Relaxed structures from a DFT study of perovskite SrTiO3 with 1 Ga for Ti and 1 interstitial H in 4 formula units; lowest arrangement found, stress-free

They can include metastable forms, forms that only their symmetry keeps from distorting, and reference structures, such as a clean host or a free molecule. Many lattices were held, and may come from another functional. Learned potentials proposed many of the starting structures, and made any amorphous part.

A crystal, started in the perovskite structure (1 Ga, 1 H, 12 O, 4 Sr and 3 Ti atoms), loosely relaxed in PBEsol with the lattice free:
21
Lattice="3.8619 3.9297 0 3.8622 -3.93 -0.001 0.001 -0.001 -7.8751" pbc="T T T"
O 5.81 1.918 -7.816
O 1.945 1.96 -7.846
Ti 5.689 -1.823 -5.898
O 3.887 -1.53 -5.91
O 1.594 -0.02 -5.909
H 2.585 -0.026 -5.91
O 6.254 -0.037 -5.913
O 3.863 1.457 -5.912
Ti 5.679 1.765 -5.909
O 5.807 1.915 -4.005
O 1.946 1.965 -3.979
Sr 3.879 3.905 -3.793
Sr 3.87 -0.026 -3.74
O 3.89 -2.045 -1.975
O 5.756 -0.05 -1.972
O 1.992 0 -1.975
Ti 1.944 1.946 -1.957
Ga 5.807 1.936 -1.972
O 3.862 1.992 -1.973
Sr 3.871 -0.028 -0.2
Sr 3.88 3.905 -0.144

A crystal, started in the perovskite structure (1 Ga, 1 H, 12 O, 4 Sr and 3 Ti atoms), loosely relaxed in PBEsol with the lattice free:
21
Lattice="3.8193 3.8969 -0.0002 3.8226 -3.9002 0.0031 -0.0028 0.0034 -8.0052" pbc="T T T"
O 1.936 -1.951 -7.994
Ti 5.636 -1.868 -6.151
O 3.879 -2.409 -6.066
O 2.474 0.024 -6.068
H 3.48 0.019 -6.082
O 5.175 0.001 -6.07
Ti 5.626 1.891 -6.081
O 3.846 2.423 -6.07
O 1.935 -1.953 -4.14
O 1.933 1.975 -4.079
Sr 0.015 0.011 -3.983
Sr 3.841 0.004 -3.819
Ti 1.929 1.961 -2.169
Ga 1.931 -1.942 -2.081
O 3.851 -1.876 -2.06
O 1.871 0.032 -2.066
O 5.807 -0.014 -2.063
O 3.831 1.893 -2.058
Sr 3.837 0.009 -0.355
Sr 0.015 0.011 -0.207
O 5.749 -1.923 -0.01

A crystal, started in the perovskite structure (1 Ga, 1 H, 12 O, 4 Sr and 3 Ti atoms), loosely relaxed in PBEsol with the lattice free:
21
Lattice="3.917 3.8285 0.0033 3.9072 -3.8188 0.0036 -0.0069 0.0003 -7.9801" pbc="T T T"
Sr 0.056 0.004 -7.959
O 5.888 1.886 -7.965
Sr 3.996 0.014 -7.775
O 3.965 -2.03 -6.01
Ti 2.025 -1.912 -6.006
O 2.133 -0.009 -6.019
O 5.793 -0.02 -6.014
O 3.948 2.008 -6.01
Ti 2.029 1.905 -5.925
Sr 3.992 0.017 -4.21
O 5.888 1.886 -4.052
Sr 0.052 0.004 -4.017
O 2.009 1.88 -4.039
O 3.913 -1.485 -2.024
H 3.867 -0.49 -2.009
O 6.292 -0.08 -2.02
O 1.556 -0.001 -2.024
O 3.931 1.338 -2.017
Ga 5.84 1.859 -2.008
Ti 2.127 1.838 -1.932
O 2.017 1.874 -0.041

A crystal, started in the perovskite structure (1 Ga, 1 H, 12 O, 4 Sr and 3 Ti atoms), loosely relaxed in PBEsol with the lattice free:
21
Lattice="3.8537 3.9383 0.0286 3.8514 -3.936 0.0335 -0.0622 0.0049 -7.8809" pbc="T T T"
Sr 3.732 -3.819 -7.842
O 2.046 -1.951 -7.825
O 5.492 -1.955 -7.786
Sr 3.729 -0.065 -7.833
H 4.93 1.988 -7.52
O 3.898 1.989 -6.237
Ti 1.926 1.994 -5.958
O 1.961 0.047 -5.81
O 5.817 -0.003 -5.785
Ga 1.957 -1.943 -5.724
O 3.876 -1.941 -5.583
Sr 3.87 -3.873 -3.951
Sr 3.869 0.008 -3.95
O 2.197 1.986 -3.84
O 5.487 1.98 -3.818
O 3.827 -1.96 -2.081
Ti 1.912 -1.9 -2.039
Ti 1.976 2.037 -1.987
O 1.904 -0.006 -1.915
O 5.782 0.002 -1.874
O 3.86 1.954 -1.581

A crystal, started in the perovskite structure (GaSr4Ti3HO12), loosely relaxed in PBEsol with the lattice free:
{"group": "Cm", "cell": {"a": 7.877, "b": 7.863, "c": 7.717, "beta": 90.9}, "sites": [["Ga", "2a", 0.0173, 0.5, 0.7445], ["H", "2a", 0.2815, 0, 0.8514], ["O", "2a", 0.0389, 0.5, 0.4952], ["O", "2a", 0.0421, 0, 0.0011], ["O", "2a", 0.2538, 0, 0.285], ["O", "2a", 0.2559, 0.5, 0.2197], ["O", "2a", 0.2573, 0.5, 0.7866], ["O", "2a", 0.2578, 0, 0.7245], ["O", "2a", 0.4589, 0, 0.9978], ["O", "2a", 0.4776, 0.5, 0.5005], ["O", "4b", 0.0033, 0.2495, 0.2487], ["O", "4b", 0.0081, 0.2456, 0.748], ["Sr", "4b", 0.2401, 0.2583, 0.0104], ["Sr", "4b", 0.2481, 0.2505, 0.5041], ["Ti", "2a", 0.4877, 0.5, 0.7548], ["Ti", "2a", 0.488, 0, 0.2529], ["Ti", "2a", 0.4938, 0.5, 0.2526]]}

A crystal, started in the perovskite structure (GaSr4Ti3HO12), relaxed in PBEsol with the lattice free:
{"group": "Pm", "cell": {"a": 5.508, "b": 7.853, "c": 5.527, "beta": 91.15}, "sites": [["Ga", "1a", 0.016, 0, 0.4912], ["H", "1a", 0.6439, 0, 0.6708], ["O", "1a", 0.1981, 0, 0.1934], ["O", "1a", 0.3169, 0, 0.6969], ["O", "1a", 0.7017, 0, 0.2858], ["O", "1a", 0.7921, 0, 0.7769], ["O", "1b", 0.2337, 0.5, 0.7582], ["O", "1b", 0.2601, 0.5, 0.2547], ["O", "1b", 0.7311, 0.5, 0.7307], ["O", "1b", 0.7596, 0.5, 0.2291], ["O", "2c", 0.0022, 0.2534, 0.493], ["O", "2c", 0.4964, 0.25, 0.9986], ["Sr", "2c", 0.4854, 0.2652, 0.4955], ["Sr", "2c", 0.9843, 0.2585, 0.9992], ["Ti", "1a", 0.4767, 0, 0.0256], ["Ti", "1b", 0.4848, 0.5, 0.9999], ["Ti", "1b", 0.985, 0.5, 0.4996]]}

A crystal, started in the perovskite structure (GaSr4Ti3HO12), relaxed in r2SCAN+rVV10 with the lattice free:
{"group": "Pm", "cell": {"a": 5.518, "b": 7.857, "c": 5.529, "beta": 91.07}, "sites": [["Ga", "1a", 0.0155, 0, 0.4911], ["H", "1a", 0.6483, 0, 0.6672], ["O", "1a", 0.2021, 0, 0.1982], ["O", "1a", 0.3091, 0, 0.7016], ["O", "1a", 0.7046, 0, 0.2841], ["O", "1a", 0.7895, 0, 0.7757], ["O", "1b", 0.2363, 0.5, 0.7555], ["O", "1b", 0.2565, 0.5, 0.2517], ["O", "1b", 0.7337, 0.5, 0.734], ["O", "1b", 0.7555, 0.5, 0.2329], ["O", "2c", 0.0006, 0.2529, 0.4937], ["O", "2c", 0.4962, 0.2499, 0.9981], ["Sr", "2c", 0.4856, 0.2646, 0.495], ["Sr", "2c", 0.9859, 0.2577, 0.9986], ["Ti", "1a", 0.4769, 0, 0.0245], ["Ti", "1b", 0.4859, 0.5, 0.9988], ["Ti", "1b", 0.9857, 0.5, 0.499]]}

A crystal, started in the perovskite structure (GaSr4Ti3HO12), relaxed in LDA with the lattice free:
{"group": "Pm", "cell": {"a": 5.446, "b": 7.787, "c": 5.469, "beta": 90.97}, "sites": [["Ga", "1a", 0.0156, 0, 0.4916], ["H", "1a", 0.6399, 0, 0.6703], ["O", "1a", 0.1963, 0, 0.1929], ["O", "1a", 0.3174, 0, 0.6959], ["O", "1a", 0.7013, 0, 0.288], ["O", "1a", 0.7904, 0, 0.7777], ["O", "1b", 0.2298, 0.5, 0.7619], ["O", "1b", 0.2608, 0.5, 0.2585], ["O", "1b", 0.7275, 0.5, 0.73], ["O", "1b", 0.7605, 0.5, 0.2282], ["O", "2c", 0.0013, 0.2529, 0.4945], ["O", "2c", 0.4959, 0.2499, 0.9992], ["Sr", "2c", 0.4877, 0.2652, 0.4941], ["Sr", "2c", 0.9862, 0.2581, 0.9974], ["Ti", "1a", 0.4779, 0, 0.0253], ["Ti", "1b", 0.4878, 0.5, 0.9973], ["Ti", "1b", 0.9885, 0.5, 0.4973]]}

A crystal, started in the perovskite structure (1 Ga, 1 H, 12 O, 4 Sr and 3 Ti atoms), loosely relaxed in PBEsol with the lattice free:
21
Lattice="3.8624 3.9302 0.0007 3.8619 -3.9297 0 -0.0007 -0.0007 -7.8745" pbc="T T T"
O 5.767 -1.965 -7.795
O 1.907 -1.922 -7.824
Ti 2.025 -1.776 -5.881
O 3.828 -1.483 -5.889
O 1.46 0.01 -5.891
H 5.129 0.022 -5.889
O 6.121 0.027 -5.888
O 3.851 1.505 -5.89
Ti 2.036 1.812 -5.888
O 5.769 -1.967 -3.984
O 1.906 -1.918 -3.957
Sr 7.697 0.023 -3.773
Sr 3.844 0.021 -3.72
O 3.824 -1.998 -1.953
Ga 5.77 -1.947 -1.951
O 1.959 -0.003 -1.951
O 5.722 0.047 -1.953
O 3.853 2.039 -1.952
Ti 1.908 -1.937 -1.942
Sr 3.844 0.019 -0.18
Sr 7.696 0.023 -0.125

A crystal, started in the perovskite structure (1 Ga, 1 H, 12 O, 4 Sr and 3 Ti atoms), loosely relaxed in PBEsol with the lattice free:
21
Lattice="3.8608 3.9494 0.0256 3.8528 -3.9412 0.0176 -0.0429 -0.0081 -7.8612" pbc="T T T"
Sr 3.925 -3.77 -7.759
O 2.174 -1.879 -7.824
O 5.603 -1.879 -7.788
Sr 3.909 -0.011 -7.774
O 3.869 2.064 -6.124
Ti 1.911 -1.896 -5.938
Ga 5.796 -1.889 -5.78
O 1.94 0.058 -5.829
O 5.787 0.114 -5.812
O 3.857 -1.897 -5.629
Sr 3.836 -3.849 -3.988
Sr 3.836 0.036 -3.988
O 2.231 2.07 -3.876
O 5.527 2.066 -3.803
O 3.877 -1.871 -2.136
Ti 5.737 -1.946 -2.091
O 1.936 0.122 -1.937
O 5.772 0.106 -1.898
Ti 5.72 1.996 -1.941
O 3.833 2.094 -1.496
H 2.764 2.087 -0.182
